Relaxed structures from a DFT study of Cl on O's site in amorphous In-Ga-Zn oxide (In:Ga:Zn = 1:4:1)

They can include metastable forms and reference structures, such as a clean host or a free molecule. Learned potentials proposed many of the starting structures, and made any amorphous part.

A periodic cell (ClGa48In12O101Zn12, charge +1), relaxed in r2SCAN:
174
Lattice="12.9088 0 0 0 12.9088 0 0 0 12.9088" pbc="T T T"
O 8.132 1.446 0.207
In 1.29 0.14 0.334
O 10.805 9.354 0.355
O 4.849 10.838 0.469
Ga 7.348 4.085 0.588
O 6.818 5.909 0.632
O 12.495 1.262 0.662
O 0.196 3.684 0.894
Ga 6.222 9.685 0.906
Zn 10.959 0.123 1.124
Ga 0.821 5.423 1.078
O 7.795 10.7 1.122
Ga 4.543 12.562 1.057
O 10.202 2.14 1.241
O 12.801 11.486 1.178
Ga 8.876 6.584 1.288
O 4.223 6.725 1.425
O 3.909 3.028 1.496
O 2.772 12.317 1.513
O 8.914 4.756 1.649
In 11.868 7.972 1.552
Ga 11.846 2.731 1.943
O 2.365 9.594 1.948
O 7.009 2.899 1.996
Ga 8.563 1.779 2.096
O 0.609 6.913 2.145
Ga 5.991 6.974 2.134
O 7.708 7.754 2.134
O 10.268 7.08 2.432
O 5.428 8.871 2.414
Ga 0.828 10.54 2.501
O 4.939 0.426 2.676
Ga 2.569 3.184 2.745
O 9.306 12.851 2.661
O 1.748 4.792 2.783
Ga 8.404 11.138 2.892
Zn 3.544 5.772 3.04
In 5.352 2.489 3.076
O 11.443 4.144 3.117
Ga 3.666 9.008 3.075
O 1.824 1.603 3.231
O 12.701 9.175 3.151
Ga 9.609 4.366 3.332
O 11.864 1.362 3.427
Zn 2.887 12.843 3.48
O 5.507 6.052 3.634
O 9.023 2.59 3.765
O 2.873 7.476 3.823
O 9.442 9.978 3.809
Ga 0.905 7.81 3.865
In 8.996 7.882 3.949
O 6.894 11.198 3.921
O 1.403 11.549 3.893
O 3.931 3.753 4.025
Ga 10.514 0.292 4.137
Zn 0.096 4.813 4.111
Zn 5.699 12.568 4.316
O 4.193 10.113 4.447
Ga 0.46 1.632 4.484
O 8.904 5.67 4.461
Zn 6.128 9.513 4.507
O 11.407 11.677 4.616
O 6.149 1.538 4.861
O 12.859 6.553 4.873
O 7.19 8.011 5.058
O 0.556 3.278 5.249
Ga 6.028 6.583 5.333
Ga 0.268 11.482 5.345
O 3.931 12.765 5.269
O 10.4 8.285 5.517
O 1.54 8.743 5.48
Ga 10.551 10.155 5.465
O 9.517 0.533 5.649
In 8.02 1.971 5.603
O 0.626 0.402 5.822
Ga 3.923 4.377 5.829
Ga 2.959 7.555 5.84
Ga 3.506 11.043 5.903
Ga 11.643 7.115 6.103
O 4.771 7.745 6.068
O 5.627 4.966 6.224
O 2.659 5.714 6.16
Ga 8.945 5.39 6.268
O 12.353 10.166 6.383
Zn 4.575 1.381 6.455
O 3.187 2.9 6.623
O 8.28 3.708 6.563
O 10.664 5.683 6.749
O 1.838 11.248 6.756
Ga 1.401 3.295 6.901
O 9.405 10.77 6.879
O 4.705 10.442 7.162
Ga 0.912 9.357 7.262
Ga 9.596 12.539 7.321
O 7.651 6.073 7.439
O 5.885 2.476 7.536
Ga 1.311 0.105 7.553
Ga 6.744 4.17 7.662
O 12.485 7.625 7.734
O 2.384 8.082 7.703
Zn 5.286 8.621 7.688
O 0.408 4.561 7.79
O 8.533 1.016 8.017
O 1.055 1.923 8.121
In 1.497 6.241 8.106
Cl 11.815 12.629 8.072
Zn 11.4 4.651 8.17
O 4.456 0.325 8.284
O 11.061 2.805 8.55
Ga 5 11.508 8.652
O 9.483 8.095 8.8
In 8.57 10.057 8.805
O 6.862 11.511 8.766
Ga 7.909 7.096 8.931
O 6.93 8.704 8.868
Ga 9.33 2.392 9.021
Ga 5.187 1.862 9.127
Ga 11.194 7.488 9.097
O 8.197 3.78 9.154
O 1.164 9.806 9.181
O 5.788 4.533 9.289
O 2.896 5.174 9.265
O 4.653 7.606 9.315
O 1.779 12.656 9.29
Ga 12.672 2.451 9.385
O 9.423 11.914 9.367
Ga 7.763 12.868 9.644
Ga 4.533 5.791 9.679
O 11.012 5.766 9.713
In 2.847 8.659 9.761
O 4.323 10.334 9.948
O 6.664 1.413 10.183
O 1.231 7.045 10.242
Ga 1.046 11.283 10.239
Zn 2.32 1.279 10.284
O 3.872 2.389 10.292
O 7.459 6.23 10.527
Zn 5.741 9.165 10.484
O 0.534 3.626 10.604
Ga 7.177 4.227 10.613
In 10.912 12.765 10.65
O 9.466 1.444 10.651
O 11.484 8.319 10.725
O 12.529 1.204 10.757
Zn 1.697 5.088 10.789
O 12.263 11.218 10.981
O 8.788 9.777 11.169
O 4.797 5.994 11.542
O 7.408 12.242 11.477
Ga 0.15 7.689 11.559
In 10.659 5.313 11.711
Ga 9.968 8.56 11.799
O 1.974 11.591 11.821
O 11.148 3.347 11.939
O 3.246 8.365 11.867
Ga 6.728 1.012 12.02
O 8.605 4.082 11.984
Ga 6.45 6.778 11.961
O 6.149 3.443 12.089
O 1.984 1.837 12.186
Ga 0.039 2.631 12.155
Ga 9.562 2.443 12.272
O 6.29 8.586 12.277
In 4.066 2.715 12.361
O 9.445 6.911 12.445
Ga 8.597 11.195 12.373
Ga 12.161 10.464 12.646
O 10.25 12.017 12.581
O 5.034 0.831 12.669
O 2.156 5.481 12.659
O 12.325 6.367 12.708
Ga 3.512 6.719 12.677
O 0.578 9.108 12.657
In 2.847 10.084 12.905

A periodic cell (ClGa48In12O101Zn12, charge +1), relaxed in HSE06:
174
Lattice="12.9088 0 0 0 12.9088 0 0 0 12.9088" pbc="T T T"
O 8.131 1.46 0.2
In 1.297 0.138 0.322
O 10.852 9.336 0.352
O 4.834 10.844 0.476
Ga 7.344 4.085 0.58
O 6.826 5.915 0.633
O 12.512 1.261 0.668
O 0.193 3.685 0.887
Ga 6.208 9.694 0.901
Zn 10.966 0.128 1.107
Ga 0.821 5.418 1.069
O 7.789 10.691 1.129
Ga 4.534 12.565 1.071
O 10.209 2.126 1.227
O 12.826 11.478 1.16
Ga 8.863 6.58 1.291
O 4.227 6.738 1.406
O 3.911 3.007 1.494
O 2.766 12.358 1.522
O 8.909 4.757 1.65
In 11.855 7.952 1.571
Ga 11.845 2.728 1.935
O 2.384 9.624 1.931
O 7.011 2.897 1.99
Ga 8.57 1.784 2.081
Ga 5.984 6.98 2.132
O 7.701 7.739 2.148
O 0.579 6.886 2.157
O 10.247 7.087 2.437
O 5.422 8.878 2.409
Ga 0.841 10.544 2.491
O 4.946 0.429 2.68
O 9.29 12.854 2.671
Ga 2.588 3.182 2.756
O 1.765 4.786 2.772
Ga 8.395 11.138 2.898
Zn 3.527 5.8 3.018
In 5.361 2.481 3.066
O 11.445 4.139 3.105
Ga 3.664 9.026 3.073
O 12.722 9.17 3.125
O 1.821 1.624 3.263
Ga 9.618 4.38 3.322
O 11.853 1.363 3.429
Zn 2.872 12.859 3.491
O 5.479 6.066 3.627
O 9.03 2.605 3.74
O 2.854 7.501 3.811
O 9.425 9.974 3.816
Ga 0.894 7.809 3.872
O 6.893 11.205 3.929
O 1.391 11.546 3.893
O 3.951 3.734 4.024
In 8.986 7.881 3.957
Ga 10.508 0.287 4.135
Zn 0.095 4.816 4.104
Zn 5.704 12.585 4.323
Ga 0.442 1.64 4.49
O 8.921 5.664 4.472
Zn 6.125 9.521 4.506
O 4.181 10.115 4.454
O 11.392 11.674 4.621
O 6.169 1.552 4.852
O 12.842 6.557 4.871
O 7.178 8.001 5.05
O 0.534 3.281 5.257
Ga 6.005 6.585 5.322
Ga 0.258 11.483 5.342
O 3.935 12.772 5.276
In 8.037 2.001 5.545
O 10.402 8.286 5.507
O 1.525 8.732 5.489
Ga 10.541 10.154 5.467
O 9.512 0.555 5.647
O 0.598 0.4 5.819
Ga 3.924 4.377 5.819
Ga 2.952 7.56 5.835
Ga 3.505 11.056 5.908
O 2.67 5.722 6.149
Ga 11.633 7.112 6.108
O 4.76 7.75 6.064
O 5.624 4.973 6.22
Ga 8.945 5.378 6.277
O 12.35 10.175 6.385
Zn 4.562 1.388 6.476
O 3.168 2.912 6.611
O 8.265 3.7 6.56
O 1.834 11.263 6.749
O 10.658 5.684 6.762
Ga 1.385 3.296 6.9
O 9.399 10.777 6.879
O 4.709 10.45 7.156
Ga 0.895 9.348 7.262
Ga 9.587 12.544 7.308
Ga 1.28 0.103 7.55
O 7.667 6.06 7.454
O 5.857 2.489 7.56
Ga 6.737 4.167 7.666
O 12.471 7.636 7.731
O 2.371 8.078 7.703
Zn 5.284 8.626 7.683
O 0.421 4.583 7.784
O 8.545 0.99 8.049
O 1.027 1.923 8.109
In 1.522 6.238 8.107
Cl 11.794 12.639 8.077
Zn 11.416 4.658 8.182
O 4.472 0.314 8.298
O 11.053 2.817 8.569
Ga 5.013 11.5 8.649
O 9.483 8.099 8.804
In 8.574 10.05 8.801
O 6.872 11.494 8.774
Ga 7.913 7.094 8.934
O 6.937 8.699 8.866
Ga 9.328 2.379 9.034
Ga 5.204 1.836 9.147
Ga 11.194 7.493 9.098
O 8.18 3.751 9.161
O 1.18 9.817 9.173
O 5.803 4.572 9.287
O 2.904 5.183 9.275
O 4.642 7.615 9.303
O 1.753 12.673 9.287
Ga 12.654 2.423 9.392
O 9.43 11.882 9.386
Ga 7.778 12.844 9.648
Ga 4.537 5.805 9.68
O 11.012 5.776 9.723
In 2.845 8.664 9.75
O 4.324 10.33 9.934
O 6.673 1.377 10.199
O 1.229 7.042 10.23
Ga 1.05 11.287 10.235
Zn 2.329 1.284 10.288
O 3.898 2.37 10.312
O 7.47 6.242 10.538
Zn 5.738 9.158 10.476
O 0.542 3.596 10.598
Ga 7.177 4.242 10.615
O 9.483 1.436 10.661
O 11.494 8.315 10.725
In 10.905 12.742 10.66
O 12.503 1.195 10.768
Zn 1.687 5.079 10.783
O 12.275 11.217 10.986
O 8.801 9.752 11.195
O 4.803 6.021 11.536
O 7.427 12.213 11.484
Ga 0.158 7.68 11.554
In 10.668 5.317 11.712
O 3.251 8.372 11.847
Ga 9.991 8.548 11.81
O 1.98 11.588 11.818
O 11.149 3.361 11.949
Ga 6.748 0.963 12.024
O 8.604 4.082 11.985
Ga 6.454 6.783 11.968
O 6.139 3.482 12.085
O 1.991 1.826 12.186
Ga 0.036 2.624 12.155
Ga 9.563 2.451 12.262
O 6.282 8.589 12.28
In 4.094 2.686 12.37
Ga 8.609 11.169 12.384
O 9.468 6.905 12.462
O 2.147 5.51 12.65
O 0.618 9.102 12.624
Ga 12.205 10.442 12.639
O 10.246 12.01 12.585
O 5.062 0.821 12.689
O 12.327 6.37 12.702
Ga 3.512 6.73 12.662
In 2.849 10.077 12.885

A periodic cell (ClGa48In12O101Zn12, charge -1), relaxed in r2SCAN:
174
Lattice="12.9088 0 0 0 12.9088 0 0 0 12.9088" pbc="T T T"
O 8.109 1.276 0.094
In 2.828 10.034 0.068
O 10.886 9.349 0.346
In 1.358 0.173 0.467
Ga 7.299 4.207 0.51
O 6.851 6.077 0.491
O 4.934 10.806 0.532
O 12.459 1.226 0.719
O 0.058 3.69 0.853
Ga 0.79 5.404 1.049
O 7.958 10.649 1.135
Zn 10.847 0.128 1.167
O 10.09 2.167 1.204
Ga 8.789 6.677 1.236
Ga 6.391 9.633 1.211
O 12.885 11.479 1.211
Ga 4.695 12.556 1.167
O 4.204 6.578 1.384
O 3.762 2.951 1.471
In 11.845 7.938 1.558
O 8.786 4.86 1.651
O 2.923 12.487 1.671
O 6.945 2.915 1.794
Ga 11.745 2.709 1.945
Ga 8.444 1.724 2.023
O 2.339 9.653 2.019
O 0.623 6.938 2.101
Ga 5.947 6.946 2.059
O 7.625 7.903 2.078
O 10.181 7.14 2.409
O 5.298 8.758 2.471
O 5.481 0.461 2.595
Ga 0.76 10.522 2.592
O 9.297 12.875 2.674
Ga 2.452 3.189 2.766
O 1.546 4.742 2.754
In 5.272 2.578 2.907
Ga 8.424 11.166 2.891
Zn 3.527 5.742 3.024
O 11.302 4.123 3.11
Ga 3.591 9 3.159
O 12.654 9.13 3.179
O 1.772 1.6 3.317
Ga 9.463 4.352 3.295
O 11.775 1.379 3.472
O 6.72 10.979 3.547
O 5.62 5.971 3.561
Zn 2.835 12.836 3.605
O 8.775 2.613 3.712
O 2.846 7.411 3.806
O 3.788 3.96 3.92
Ga 0.886 7.759 3.862
O 9.424 10.009 3.859
In 8.99 7.918 3.965
O 1.397 11.521 3.954
Zn 12.87 4.767 4.112
Ga 10.437 0.333 4.358
Zn 5.896 12.572 4.359
Ga 0.363 1.636 4.534
O 8.866 5.674 4.464
Zn 6.071 9.434 4.493
O 4.139 10.068 4.522
O 11.459 11.65 4.538
O 12.804 6.524 4.84
O 5.606 2.121 4.855
O 7.21 7.988 5.059
O 3.993 12.72 5.203
O 0.47 3.282 5.301
Ga 6.058 6.543 5.263
Ga 0.245 11.495 5.396
In 7.552 2.165 5.461
O 10.411 8.302 5.53
O 1.525 8.698 5.454
Ga 10.584 10.179 5.453
O 7.398 0.116 5.552
Ga 3.952 4.373 5.775
Ga 2.973 7.553 5.847
O 0.597 0.407 5.867
Ga 3.488 11.062 5.938
O 4.797 7.749 5.95
Ga 11.664 7.142 6.119
O 5.663 4.957 6.201
O 2.709 5.725 6.208
Ga 8.995 5.34 6.254
Zn 4.516 1.411 6.41
O 12.362 10.138 6.409
Ga 9.05 12.716 6.371
O 3.166 2.923 6.575
O 8.362 3.639 6.566
O 10.708 5.673 6.722
O 9.386 10.921 6.756
O 1.807 11.238 6.785
Ga 1.396 3.31 6.918
O 4.599 10.396 7.239
Ga 0.961 9.375 7.28
O 7.738 6.003 7.455
O 5.973 2.481 7.554
Zn 5.402 8.602 7.592
Ga 1.127 0.083 7.666
Ga 6.811 4.19 7.69
O 12.534 7.625 7.738
O 2.409 8.132 7.686
O 0.464 4.609 7.813
O 8.738 0.932 7.906
Cl 11.822 12.488 8.149
O 4.488 0.331 8.197
O 1.049 1.938 8.155
Zn 11.467 4.696 8.172
In 1.586 6.272 8.155
O 11.11 2.848 8.512
O 7.074 8.732 8.49
In 8.613 10.119 8.635
Ga 5.07 11.53 8.605
O 6.915 11.565 8.622
Ga 7.967 7.183 8.846
O 9.583 8.146 8.755
Ga 9.386 2.384 8.899
Ga 5.252 1.795 9.101
Ga 11.252 7.506 9.106
O 4.66 7.551 9.089
O 8.188 3.715 9.164
O 5.822 4.578 9.269
O 2.926 5.093 9.283
O 1.318 9.807 9.272
O 1.841 12.653 9.335
Ga 7.92 0.002 9.365
Ga 12.666 2.454 9.41
Ga 4.543 5.815 9.617
O 11.034 5.783 9.72
In 3.108 8.77 9.731
O 9.313 11.749 9.761
O 4.429 10.518 10.057
O 6.698 1.193 10.167
O 1.298 6.999 10.25
Zn 2.347 1.27 10.322
O 3.943 2.315 10.28
Ga 1.148 11.287 10.326
O 9.463 1.426 10.547
O 7.498 6.348 10.475
O 0.493 3.633 10.643
Ga 7.184 4.339 10.595
In 10.937 12.728 10.622
O 11.583 8.336 10.723
O 12.524 1.202 10.772
Zn 1.708 5.053 10.788
O 12.359 11.245 11.044
O 8.755 9.589 11.237
Zn 5.731 10.407 11.43
O 4.831 6.148 11.455
Ga 0.248 7.699 11.546
O 7.093 11.826 11.644
In 10.721 5.276 11.712
Ga 6.438 7.048 11.816
Ga 10.06 8.521 11.787
O 11.083 3.284 11.882
O 3.26 8.381 11.867
O 2.062 11.628 11.933
Ga 6.712 0.71 11.971
O 6.07 3.616 12.038
O 8.575 4.078 11.963
O 1.978 1.832 12.204
Ga 9.472 2.398 12.187
Ga 12.894 2.585 12.167
In 4.12 2.689 12.337
Ga 8.653 11.079 12.315
O 6.255 8.755 12.43
O 9.556 6.878 12.457
O 5.02 0.778 12.649
Ga 3.518 6.701 12.629
O 10.239 12.016 12.572
O 2.169 5.446 12.658
O 12.372 6.37 12.685
O 0.663 9.113 12.656
Ga 12.243 10.467 12.68

A periodic cell (ClGa48In12O101Zn12, charge -1), relaxed in HSE06:
174
Lattice="12.9088 0 0 0 12.9088 0 0 0 12.9088" pbc="T T T"
O 8.113 1.296 0.092
In 2.824 10.015 0.051
In 1.357 0.156 0.445
O 10.929 9.335 0.358
Ga 7.297 4.197 0.507
O 6.849 6.067 0.494
O 4.918 10.807 0.528
O 12.47 1.215 0.72
O 0.066 3.678 0.848
Ga 0.783 5.399 1.042
Zn 10.84 0.136 1.146
O 10.104 2.161 1.194
Ga 8.781 6.668 1.243
Ga 6.371 9.633 1.196
O 7.93 10.65 1.164
O 0.009 11.458 1.192
Ga 4.677 12.552 1.17
O 4.201 6.612 1.372
O 3.771 2.951 1.468
In 11.829 7.927 1.592
O 8.779 4.856 1.656
O 2.908 12.507 1.664
O 6.947 2.908 1.799
Ga 11.753 2.706 1.941
Ga 8.461 1.735 2.015
O 2.36 9.665 2.004
O 0.585 6.911 2.117
Ga 5.943 6.953 2.054
O 7.62 7.887 2.078
O 10.163 7.142 2.421
O 5.306 8.774 2.48
O 5.433 0.457 2.61
Ga 0.784 10.522 2.584
O 1.557 4.738 2.738
O 9.288 12.88 2.673
Ga 2.466 3.193 2.766
In 5.271 2.568 2.899
Ga 8.415 11.172 2.911
Zn 3.521 5.755 3.01
O 11.31 4.124 3.096
Ga 3.593 9.006 3.157
O 12.68 9.129 3.164
O 1.784 1.621 3.347
Ga 9.48 4.367 3.291
O 11.782 1.39 3.474
O 5.602 5.987 3.553
O 6.736 11.006 3.61
Zn 2.832 12.847 3.606
O 8.794 2.628 3.695
O 2.832 7.425 3.798
O 3.797 3.966 3.912
Ga 0.881 7.755 3.87
O 9.424 10.002 3.851
In 8.982 7.918 3.972
O 1.398 11.52 3.952
Zn 12.876 4.774 4.106
Ga 10.449 0.333 4.346
Zn 5.895 12.597 4.381
Ga 0.363 1.646 4.541
O 8.885 5.668 4.475
Zn 6.066 9.441 4.493
O 4.124 10.069 4.526
O 11.461 11.646 4.524
O 5.623 2.14 4.844
O 12.792 6.53 4.845
O 7.203 7.978 5.047
O 3.993 12.73 5.215
O 0.457 3.288 5.308
Ga 6.04 6.548 5.252
In 7.571 2.193 5.41
Ga 10.586 10.182 5.438
Ga 0.244 11.497 5.387
O 10.415 8.307 5.519
O 1.52 8.693 5.459
O 7.413 0.163 5.559
Ga 3.947 4.381 5.767
Ga 2.968 7.56 5.848
O 0.578 0.405 5.864
O 4.79 7.756 5.943
Ga 3.486 11.073 5.939
Ga 11.653 7.14 6.126
O 5.657 4.97 6.197
O 2.716 5.737 6.205
Ga 8.995 5.333 6.264
Zn 4.523 1.435 6.418
O 12.362 10.148 6.403
Ga 9.058 12.738 6.369
O 3.151 2.937 6.561
O 8.335 3.641 6.559
O 10.703 5.675 6.736
O 9.385 10.933 6.731
O 1.805 11.248 6.781
Ga 1.385 3.315 6.921
O 4.598 10.402 7.233
Ga 0.952 9.371 7.272
O 7.754 5.993 7.473
O 5.939 2.499 7.577
Zn 5.399 8.603 7.589
Ga 1.111 0.08 7.66
Ga 6.8 4.189 7.692
O 12.516 7.642 7.738
O 2.396 8.131 7.687
O 0.477 4.629 7.81
O 8.759 0.918 7.922
O 1.024 1.936 8.142
O 4.498 0.325 8.207
Zn 11.484 4.706 8.186
In 1.604 6.275 8.162
Cl 11.814 12.487 8.153
O 11.101 2.861 8.534
O 7.089 8.726 8.461
In 8.613 10.118 8.574
Ga 5.081 11.528 8.594
O 6.923 11.556 8.608
Ga 7.976 7.185 8.85
O 9.583 8.161 8.765
Ga 9.385 2.373 8.915
Ga 5.263 1.774 9.116
Ga 11.252 7.519 9.115
O 4.643 7.562 9.083
O 8.171 3.688 9.171
O 5.837 4.618 9.27
O 2.933 5.108 9.296
O 1.334 9.817 9.263
O 1.815 12.669 9.335
Ga 12.647 2.416 9.415
Ga 7.932 12.888 9.36
Ga 4.546 5.831 9.621
O 11.027 5.796 9.728
In 3.119 8.798 9.715
O 9.312 11.712 9.746
O 4.444 10.519 10.044
O 6.707 1.157 10.169
O 1.253 6.968 10.236
Zn 2.352 1.28 10.321
O 3.965 2.3 10.3
Ga 1.141 11.29 10.317
O 7.507 6.36 10.483
O 9.473 1.411 10.553
O 0.514 3.581 10.636
Ga 7.186 4.348 10.594
In 10.921 12.691 10.628
O 11.58 8.331 10.738
O 12.486 1.183 10.783
Zn 1.687 5.042 10.783
O 12.36 11.232 11.051
O 8.752 9.568 11.305
Zn 5.738 10.405 11.424
O 4.836 6.163 11.454
Ga 0.24 7.672 11.55
In 10.722 5.282 11.71
O 7.102 11.813 11.662
Ga 6.444 7.043 11.826
O 3.259 8.383 11.838
Ga 10.072 8.514 11.816
O 11.084 3.299 11.886
O 2.058 11.605 11.926
Ga 6.732 0.693 11.974
O 6.068 3.623 12.037
O 8.571 4.075 11.963
O 1.985 1.809 12.207
Ga 9.477 2.404 12.175
Ga 12.888 2.57 12.167
In 4.142 2.66 12.345
O 6.237 8.747 12.434
Ga 8.647 11.061 12.35
O 9.57 6.87 12.479
Ga 3.517 6.71 12.615
O 0.695 9.085 12.636
O 10.216 12.018 12.571
O 5.049 0.772 12.666
O 2.156 5.476 12.651
O 12.364 6.356 12.689
Ga 12.292 10.43 12.675

A periodic cell (Ga48In12O102Zn12), relaxed in r2SCAN:
174
Lattice="12.9088 0 0 0 12.9088 0 0 0 12.9088" pbc="T T T"
In 2.739 10.085 0.069
O 8.143 1.237 0.15
In 1.289 0.125 0.3
O 10.808 9.329 0.311
Ga 7.259 4.141 0.542
O 6.822 6.023 0.506
O 4.962 10.763 0.475
O 12.491 1.253 0.693
O 0.127 3.691 0.919
Zn 10.903 0.143 1.012
Ga 0.852 5.383 1.096
Ga 6.401 9.543 1.139
Ga 4.562 12.483 1.082
O 10.156 2.115 1.213
Ga 8.771 6.638 1.195
O 7.888 10.694 1.187
O 12.799 11.482 1.154
O 4.206 6.651 1.412
O 3.89 2.912 1.533
In 11.838 7.929 1.514
O 2.773 12.241 1.461
O 8.776 4.82 1.646
O 6.969 2.819 1.857
Ga 11.797 2.699 1.972
O 7.612 7.898 2.019
O 2.298 9.591 2.019
Ga 8.532 1.741 2.069
O 0.59 6.878 2.125
Ga 5.947 6.936 2.087
O 10.164 7.115 2.361
O 5.345 8.807 2.508
Ga 0.733 10.546 2.551
O 4.889 0.35 2.715
O 9.329 12.839 2.694
Ga 2.588 3.118 2.815
O 1.746 4.724 2.805
Ga 8.432 11.142 2.948
Zn 3.548 5.72 3.042
In 5.394 2.427 3.086
O 11.367 4.136 3.096
Ga 3.594 8.992 3.143
O 12.647 9.124 3.123
Ga 9.531 4.378 3.283
O 11.898 1.364 3.441
O 1.855 1.546 3.354
Zn 2.921 12.778 3.483
O 5.554 5.946 3.572
O 8.958 2.613 3.706
O 2.852 7.41 3.806
Ga 0.854 7.736 3.837
O 9.446 9.971 3.862
O 6.864 11.133 3.898
O 1.356 11.607 3.887
In 9.008 7.885 3.954
Ga 10.619 0.198 4.117
O 3.959 3.68 4.059
Zn 0.034 4.722 4.125
O 8.859 5.671 4.436
Zn 5.723 12.537 4.37
Zn 6.073 9.452 4.518
O 4.159 10.133 4.46
Ga 0.459 1.565 4.566
O 11.506 11.576 4.556
O 6.299 1.472 4.78
O 12.763 6.477 4.796
O 7.185 7.953 5.003
O 0.511 3.231 5.302
Ga 6.017 6.524 5.281
O 3.966 12.748 5.327
O 1.426 8.587 5.445
Ga 0.349 11.428 5.443
O 10.43 8.28 5.515
Ga 10.607 10.144 5.498
In 8.139 1.883 5.587
O 9.765 0.59 5.676
Ga 2.923 7.493 5.827
Ga 3.913 4.321 5.856
O 4.754 7.732 5.941
O 0.437 0.362 5.968
Ga 3.507 11.026 5.95
Ga 11.664 7.097 6.099
O 5.616 4.924 6.213
Ga 8.916 5.335 6.233
O 2.654 5.655 6.169
O 12.332 10.194 6.52
Zn 4.402 1.303 6.594
O 8.279 3.642 6.551
O 1.833 11.01 6.649
O 3.12 2.882 6.677
O 10.63 5.678 6.686
O 9.524 10.868 6.88
Ga 1.357 3.37 6.954
O 4.673 10.386 7.212
Ga 0.984 9.359 7.256
O 7.651 5.988 7.423
Ga 9.964 12.601 7.378
O 5.838 2.41 7.552
Zn 5.341 8.558 7.607
Ga 6.728 4.11 7.655
O 12.497 7.595 7.733
O 2.415 8.087 7.661
Ga 0.404 0.357 7.821
O 0.374 4.681 7.768
O 8.628 1.007 7.949
Zn 11.375 4.729 8.125
In 1.516 6.299 8.185
O 11.568 0.001 8.275
O 0.871 2.109 8.256
O 4.428 0.283 8.371
O 7.02 8.685 8.505
O 10.993 2.922 8.58
Ga 5.024 11.475 8.645
In 8.556 10.053 8.679
O 6.87 11.527 8.689
Ga 7.9 7.121 8.841
O 9.514 8.09 8.812
Ga 9.297 2.418 9.007
O 4.627 7.501 9.104
Ga 11.213 7.502 9.087
Ga 5.192 1.814 9.174
O 8.094 3.73 9.162
O 1.315 9.749 9.235
O 1.51 12.691 9.177
O 5.734 4.484 9.272
O 2.861 5.074 9.266
O 9.384 11.864 9.407
Ga 7.813 12.905 9.416
Ga 12.537 2.675 9.532
Ga 4.497 5.764 9.617
O 11.023 5.782 9.714
In 3.077 8.709 9.771
O 4.399 10.455 10.073
Zn 2.251 1.248 10.185
O 6.673 1.253 10.218
Ga 1.1 11.249 10.214
O 3.848 2.295 10.313
O 1.333 7.046 10.279
In 10.988 12.768 10.446
O 7.424 6.28 10.463
O 9.447 1.404 10.597
Ga 7.107 4.295 10.617
O 11.558 8.342 10.696
O 12.506 1.297 10.777
O 0.388 3.813 10.752
Zn 1.741 5.101 10.833
O 12.313 11.243 10.953
O 8.806 9.714 11.153
Zn 5.739 10.415 11.412
O 4.78 6.121 11.464
Ga 0.222 7.734 11.537
O 7.155 11.871 11.578
In 10.763 5.3 11.707
Ga 10.008 8.517 11.729
Ga 6.402 6.984 11.82
O 2.047 11.623 11.772
O 3.243 8.408 11.917
Ga 6.727 0.744 12.018
O 11.07 3.312 11.95
O 8.512 4.02 11.976
O 6.019 3.557 12.078
O 1.942 1.843 12.156
Ga 9.475 2.397 12.219
Ga 0.009 2.631 12.213
In 4.055 2.653 12.377
O 9.501 6.872 12.397
O 6.327 8.729 12.358
Ga 8.649 11.098 12.376
O 10.267 11.988 12.485
O 0.591 9.162 12.645
Ga 12.12 10.491 12.612
O 5.033 0.758 12.683
O 2.199 5.443 12.7
O 12.375 6.403 12.685
Ga 3.513 6.734 12.661
